Relaxed crystal structures

Th2CoSi3 (Imm2), relaxed in r2SCAN+rVV10:
{"group": "Imm2", "cell": {"a": 4.089, "b": 4.135, "c": 13.892}, "sites": [["Th", "2a", 0, 0, 0], ["Th", "2b", 0, 0.5, 0.2452], ["Co", "2a", 0, 0, 0.5865], ["Si", "2a", 0, 0, 0.4249], ["Si", "2b", 0, 0.5, 0.6608], ["Si", "2b", 0, 0.5, 0.833]]}

Th2AuSi3 (Imm2), relaxed in r2SCAN+rVV10:
{"group": "Imm2", "cell": {"a": 4.244, "b": 4.239, "c": 14.122}, "sites": [["Th", "2a", 0, 0, 0], ["Th", "2b", 0, 0.5, 0.264], ["Au", "2a", 0, 0, 0.5925], ["Si", "2a", 0, 0, 0.4208], ["Si", "2b", 0, 0.5, 0.6766], ["Si", "2b", 0, 0.5, 0.843]]}

Th2PtSi3 (Imm2), relaxed in r2SCAN+rVV10:
{"group": "Imm2", "cell": {"a": 4.226, "b": 4.192, "c": 14.061}, "sites": [["Th", "2a", 0, 0, 0], ["Th", "2b", 0, 0.5, 0.255], ["Pt", "2a", 0, 0, 0.5886], ["Si", "2a", 0, 0, 0.4204], ["Si", "2b", 0, 0.5, 0.6711], ["Si", "2b", 0, 0.5, 0.8393]]}

Th2AuGe3 (Imm2), relaxed in r2SCAN+rVV10:
{"group": "Imm2", "cell": {"a": 4.399, "b": 4.271, "c": 14.414}, "sites": [["Th", "2a", 0, 0, 0], ["Th", "2b", 0, 0.5, 0.2579], ["Au", "2a", 0, 0, 0.588], ["Ge", "2a", 0, 0, 0.4173], ["Ge", "2b", 0, 0.5, 0.6719], ["Ge", "2b", 0, 0.5, 0.8407]]}

Th2PtGe2As (Imm2), relaxed in r2SCAN+rVV10:
{"group": "Imm2", "cell": {"a": 4.338, "b": 4.229, "c": 14.414}, "sites": [["Th", "2a", 0, 0, 0], ["Th", "2b", 0, 0.5, 0.2534], ["Pt", "2a", 0, 0, 0.5862], ["Ge", "2a", 0, 0, 0.418], ["As", "2b", 0, 0.5, 0.6672], ["Ge", "2b", 0, 0.5, 0.8397]]}

Th2PtSn2Ge (Imm2), no spin, relaxed in r2SCAN+rVV10:
{"group": "Imm2", "cell": {"a": 4.403, "b": 4.328, "c": 15.757}, "sites": [["Th", "2a", 0, 0, 0], ["Th", "2b", 0, 0.5, 0.2226], ["Pt", "2a", 0, 0, 0.5776], ["Sn", "2a", 0, 0, 0.4135], ["Ge", "2b", 0, 0.5, 0.6431], ["Sn", "2b", 0, 0.5, 0.81]]}

Th2PtSnGe2 (Imm2), relaxed in r2SCAN+rVV10:
{"group": "Imm2", "cell": {"a": 4.436, "b": 4.282, "c": 14.864}, "sites": [["Th", "2a", 0, 0, 0], ["Th", "2b", 0, 0.5, 0.236], ["Pt", "2a", 0, 0, 0.5844], ["Sn", "2a", 0, 0, 0.4119], ["Ge", "2b", 0, 0.5, 0.6584], ["Ge", "2b", 0, 0.5, 0.8224]]}

Th2PtSnGe2 (Imm2), no spin, relaxed in r2SCAN+rVV10:
{"group": "Imm2", "cell": {"a": 4.399, "b": 4.315, "c": 14.886}, "sites": [["Th", "2a", 0, 0, 0], ["Th", "2b", 0, 0.5, 0.259], ["Pt", "2a", 0, 0, 0.5796], ["Ge", "2a", 0, 0, 0.4195], ["Sn", "2b", 0, 0.5, 0.6722], ["Ge", "2b", 0, 0.5, 0.8464]]}

Th2RuSnGe2 (Imm2), relaxed in r2SCAN+rVV10:
{"group": "Imm2", "cell": {"a": 4.146, "b": 4.243, "c": 15.842}, "sites": [["Th", "2a", 0, 0, 0], ["Th", "2b", 0, 0.5, 0.216], ["Ru", "2a", 0, 0, 0.5585], ["Sn", "2a", 0, 0, 0.394], ["Ge", "2b", 0, 0.5, 0.6389], ["Ge", "2b", 0, 0.5, 0.7938]]}

ThGeSi (I-4m2), no spin, relaxed in r2SCAN+rVV10:
{"group": "I-4m2", "cell": {"a": 4.135, "c": 15.047}, "sites": [["Th", "2a", 0, 0, 0], ["Th", "2c", 0, 0.5, 0.25], ["Ge", "4e", 0, 0, 0.4132], ["Si", "4f", 0, 0.5, 0.6713]]}

Th2GeSi3 (Imm2), relaxed in r2SCAN+rVV10:
{"group": "Imm2", "cell": {"a": 4.129, "b": 4.132, "c": 14.705}, "sites": [["Th", "2a", 0, 0, 0], ["Th", "2b", 0, 0.5, 0.2544], ["Ge", "2a", 0, 0, 0.5849], ["Si", "2a", 0, 0, 0.415], ["Si", "2b", 0, 0.5, 0.6747], ["Si", "2b", 0, 0.5, 0.8364]]}

ThSi2 (I41/amd), no spin, relaxed in r2SCAN+rVV10:
{"group": "I4_1/amd", "origin": 2, "cell": {"a": 4.122, "c": 14.391}, "sites": [["Th", "4a", 0, 0.75, 0.125], ["Si", "8e", 0, 0.25, 0.2917]]}

Th2SnSi3 (Imm2), relaxed in r2SCAN+rVV10:
{"group": "Imm2", "cell": {"a": 4.121, "b": 4.044, "c": 16.514}, "sites": [["Th", "2a", 0, 0, 0], ["Th", "2b", 0, 0.5, 0.2789], ["Sn", "2a", 0, 0, 0.604], ["Si", "2a", 0, 0, 0.4282], ["Si", "2b", 0, 0.5, 0.7119], ["Si", "2b", 0, 0.5, 0.8565]]}
